Relaxed structures: InOBr on GaGeTe

In the stack, the two sheets are strained by up to about 3% to share a cell.

The stack (Br24Ga24Ge24In24O24Te24), relaxed in r2SCAN+rVV10:
144
Lattice="10.8068 0 0 3.3494 16.0759 0 0 0 31.7345" pbc="T T F"
Te 8.505 0.453 7.016
Te 1.578 1.794 7.015
Te 5.46 3.136 7.02
Te 9.342 4.472 7.016
Te 2.416 5.813 7.015
Te 6.298 7.155 7.02
Te 10.18 8.491 7.016
Te 3.252 9.832 7.015
Te 7.134 11.174 7.019
Te 11.016 12.51 7.015
Te 4.089 13.851 7.015
Te 7.972 15.193 7.02
Ga 6.194 0.895 8.264
Ga 10.07 2.231 8.263
Ga 3.141 3.572 8.262
Ga 7.031 4.914 8.264
Ga 10.907 6.249 8.262
Ga 3.979 7.592 8.262
Ga 7.869 8.934 8.264
Ga 11.744 10.269 8.263
Ga 4.815 11.61 8.263
Ga 8.706 12.952 8.265
Ga 12.582 14.287 8.263
Ga 5.652 15.629 8.262
Ge 6.189 0.899 10.691
Ge 10.076 2.236 10.691
Ge 3.147 3.577 10.689
Ge 7.028 4.919 10.691
Ge 10.914 6.256 10.69
Ge 3.985 7.597 10.689
Ge 7.865 8.937 10.691
Ge 11.751 10.274 10.691
Ge 4.821 11.615 10.69
Ge 8.702 12.955 10.692
Ge 12.588 14.293 10.692
Ge 5.659 15.633 10.69
Ge 3.875 1.336 11.475
Ge 7.761 2.678 11.472
Ge 0.838 4.016 11.476
Ge 4.714 5.356 11.475
Ge 8.6 6.698 11.473
Ge 1.676 8.035 11.477
Ge 5.552 9.375 11.478
Ge 9.437 10.716 11.477
Ge 2.512 12.053 11.481
Ge 6.388 13.393 11.478
Ge 10.273 14.734 11.476
Ge 3.349 16.072 11.479
Ga 3.88 1.331 13.906
Ga 7.754 2.679 13.898
Ga 0.852 4.018 13.905
Ga 4.722 5.354 13.906
Ga 8.597 6.704 13.9
Ga 1.689 8.039 13.907
Ga 5.56 9.374 13.911
Ga 9.433 10.72 13.909
Ga 2.517 12.056 13.915
Ga 6.393 13.39 13.912
Ga 10.264 14.734 13.907
Ga 3.354 16.073 13.912
Te 8.482 0.442 15.136
Te 5.444 3.108 15.145
Te 9.331 4.46 15.121
Te 10.178 8.478 15.14
Te 1.565 1.782 15.159
Te 2.41 5.802 15.157
Te 6.292 7.128 15.152
Te 3.249 9.818 15.169
Te 7.124 11.149 15.167
Te 11.003 12.498 15.155
Te 4.078 13.837 15.171
Te 7.951 15.168 15.16
Br 2.123 0.161 18.799
Br 5.728 0.179 18.798
Br 9.332 0.164 18.813
Br 2.045 4.18 18.801
Br 5.652 4.206 18.811
Br 9.252 4.182 18.825
Br 1.973 8.204 18.793
Br 5.574 8.222 18.805
Br 9.172 8.204 18.81
Br 5.525 12.229 18.795
Br 9.124 12.228 18.793
Br 12.732 12.226 18.796
In 0.312 0.17 20.771
In 3.915 0.17 20.765
In 7.515 0.17 20.77
In 3.847 4.189 20.77
In 7.451 4.189 20.778
In 11.054 4.189 20.775
In 3.783 8.209 20.765
In 7.385 8.209 20.772
In 10.991 8.208 20.767
In 3.724 12.227 20.765
In 7.324 12.228 20.764
In 10.926 12.227 20.763
O 3.88 2.178 21.448
O 3.816 6.199 21.448
O 11.023 6.2 21.448
O 3.755 10.217 21.447
O 7.356 10.219 21.449
O 10.959 10.217 21.446
O 3.692 14.235 21.449
O 7.294 14.237 21.446
O 10.894 14.236 21.446
O 7.484 2.178 21.451
O 11.087 2.178 21.451
O 7.419 6.2 21.452
O 2.111 0.17 22.114
O 5.713 0.169 22.113
O 9.315 0.169 22.119
O 2.049 4.189 22.116
O 5.648 4.188 22.119
O 9.253 4.189 22.124
O 1.986 8.209 22.111
O 5.587 8.208 22.116
O 9.191 8.209 22.117
O 5.524 12.227 22.112
O 9.127 12.227 22.111
O 12.727 12.227 22.111
In 2.08 2.178 22.797
In 5.682 2.178 22.797
In 9.284 2.177 22.8
In 2.016 6.199 22.796
In 5.617 6.199 22.798
In 9.22 6.2 22.799
In 5.555 10.217 22.796
In 9.157 10.218 22.796
In 12.761 10.218 22.795
In 5.492 14.236 22.796
In 9.094 14.235 22.795
In 12.695 14.235 22.796
Br 3.881 2.181 24.758
Br 7.481 2.18 24.76
Br 11.086 2.18 24.76
Br 3.816 6.199 24.758
Br 7.418 6.199 24.759
Br 11.022 6.199 24.758
Br 3.754 10.218 24.758
Br 7.356 10.218 24.758
Br 10.96 10.219 24.757
Br 3.69 14.236 24.758
Br 7.292 14.236 24.757
Br 10.894 14.236 24.757
